Relaxed surfaces of Nb4AlSb2 (I4/mcm)

Miller indices refer to the conventional cell with roughly a = 10.5 Å, c = 5.0 Å. A slab's termination, or an adsorbate's site, needn't be the most stable one. Unless it was free, the lattice is the bulk crystal's, which may come from another functional.

A (110) slab (4 Al, 16 Nb and 8 Sb atoms), relaxed in RPBE:
28
Lattice="5.0509 0 0 0 14.932 0 0 0 22.246" pbc="T T F"
Sb 0 8.895 7.507
Sb 0 13.503 7.507
Nb 2.525 8.38 8.919
Nb 2.525 14.018 8.919
Nb 0 0.928 9.008
Nb 0 6.538 9.008
Sb 0 3.733 9.186
Sb 2.525 11.199 9.585
Nb 2.525 2.153 10.125
Nb 2.525 5.313 10.125
Nb 0 9.707 10.348
Nb 0 12.691 10.348
Al 1.274 0 11.123
Al 3.777 0 11.123
Al 1.274 7.466 11.123
Al 3.777 7.466 11.123
Nb 0 2.241 11.898
Nb 0 5.225 11.898
Nb 2.525 9.619 12.121
Nb 2.525 12.779 12.121
Sb 2.525 3.733 12.661
Sb 0 11.199 13.06
Nb 0 8.394 13.238
Nb 0 14.004 13.238
Nb 2.525 0.914 13.327
Nb 2.525 6.552 13.327
Sb 0 1.429 14.739
Sb 0 6.037 14.739

A (110) slab with H added as an adsorbate (4 Al, 1 H, 16 Nb and 8 Sb atoms), relaxed in RPBE with the first 16 atoms held:
29
Lattice="5.0509 0 0 0 14.932 0 0 0 22.246" pbc="T T F"
Sb 0 8.895 6.257
Sb 0 13.503 6.257
Nb 2.525 8.38 7.669
Nb 2.525 14.018 7.669
Nb 0 0.928 7.758
Nb 0 6.538 7.758
Sb 0 3.733 7.936
Sb 2.525 11.199 8.335
Nb 2.525 2.153 8.875
Nb 2.525 5.313 8.875
Nb 0 9.707 9.098
Nb 0 12.691 9.098
Al 1.274 0 9.873
Al 3.777 0 9.873
Al 1.274 7.466 9.873
Al 3.777 7.466 9.873
Nb 5.046 2.24 10.64
Nb 5.05 5.236 10.656
Nb 2.527 9.624 10.866
Nb 2.536 12.786 10.902
Sb 2.524 3.739 11.418
Sb 0.014 11.201 11.792
Nb 0 8.395 11.989
Nb 5.033 14.021 12.011
Nb 2.534 0.893 12.088
Nb 2.525 6.561 12.079
H 3.008 13.898 12.514
Sb 0.022 1.475 13.482
Sb 0 6.036 13.496

A (110) slab with H added as an adsorbate (4 Al, 1 H, 16 Nb and 8 Sb atoms), relaxed in RPBE with the first 16 atoms held:
29
Lattice="5.0509 0 0 0 14.932 0 0 0 22.246" pbc="T T F"
Sb 0 8.895 6.257
Sb 0 13.503 6.257
Nb 2.525 8.38 7.669
Nb 2.525 14.018 7.669
Nb 0 0.928 7.758
Nb 0 6.538 7.758
Sb 0 3.733 7.936
Sb 2.525 11.199 8.335
Nb 2.525 2.153 8.875
Nb 2.525 5.313 8.875
Nb 0 9.707 9.098
Nb 0 12.691 9.098
Al 1.274 0 9.873
Al 3.777 0 9.873
Al 1.274 7.466 9.873
Al 3.777 7.466 9.873
Nb 0 2.243 10.638
Nb 0 5.237 10.656
Nb 2.525 9.624 10.865
Nb 2.525 12.791 10.896
Sb 2.525 3.744 11.417
Sb 0 11.202 11.791
Nb 0 8.396 11.989
Nb 0 14.02 12.017
Nb 2.525 0.896 12.082
Nb 2.525 6.564 12.08
H 2.525 13.883 12.569
Sb 0 1.477 13.479
Sb 0 6.038 13.496

A (110) slab with S added as an adsorbate (4 Al, 16 Nb, 1 S and 8 Sb atoms), relaxed in RPBE with the first 16 atoms held:
29
Lattice="5.0509 0 0 0 14.932 0 0 0 22.246" pbc="T T F"
Sb 0 8.895 6.257
Sb 0 13.503 6.257
Nb 2.525 8.38 7.669
Nb 2.525 14.018 7.669
Nb 0 0.928 7.758
Nb 0 6.538 7.758
Sb 0 3.733 7.936
Sb 2.525 11.199 8.335
Nb 2.525 2.153 8.875
Nb 2.525 5.313 8.875
Nb 0 9.707 9.098
Nb 0 12.691 9.098
Al 1.274 0 9.873
Al 3.777 0 9.873
Al 1.274 7.466 9.873
Al 3.777 7.466 9.873
Nb 0 2.272 10.588
Nb 0 5.242 10.642
Nb 2.525 12.741 10.823
Nb 2.525 9.624 10.864
Sb 2.525 3.791 11.415
Sb 0 11.204 11.76
Nb 0 8.398 11.992
Nb 2.525 1.01 12.058
Nb 2.525 6.579 12.083
Nb 0 14.045 12.148
S 2.526 13.699 13.13
Sb 0 1.656 13.424
Sb 0 6.022 13.487

A (110) slab with C added as an adsorbate (4 Al, 1 C, 16 Nb and 8 Sb atoms), relaxed in RPBE with the first 16 atoms held:
29
Lattice="5.0509 0 0 0 14.932 0 0 0 22.246" pbc="T T F"
Sb 0 8.895 6.257
Sb 0 13.503 6.257
Nb 2.525 8.38 7.669
Nb 2.525 14.018 7.669
Nb 0 0.928 7.758
Nb 0 6.538 7.758
Sb 0 3.733 7.936
Sb 2.525 11.199 8.335
Nb 2.525 2.153 8.875
Nb 2.525 5.313 8.875
Nb 0 9.707 9.098
Nb 0 12.691 9.098
Al 1.274 0 9.873
Al 3.777 0 9.873
Al 1.274 7.466 9.873
Al 3.777 7.466 9.873
Nb 0 2.278 10.643
Nb 5.05 5.265 10.658
Nb 2.527 12.534 10.797
Nb 2.526 9.588 10.89
Sb 2.525 3.895 11.365
Sb 0.001 11.212 11.803
C 2.536 14.198 11.907
Nb 0 8.383 11.997
Nb 2.525 6.633 12.118
Nb 5.046 14.065 12.079
Nb 2.53 1.227 12.201
Sb 0.003 1.601 13.503
Sb 0 6.052 13.524
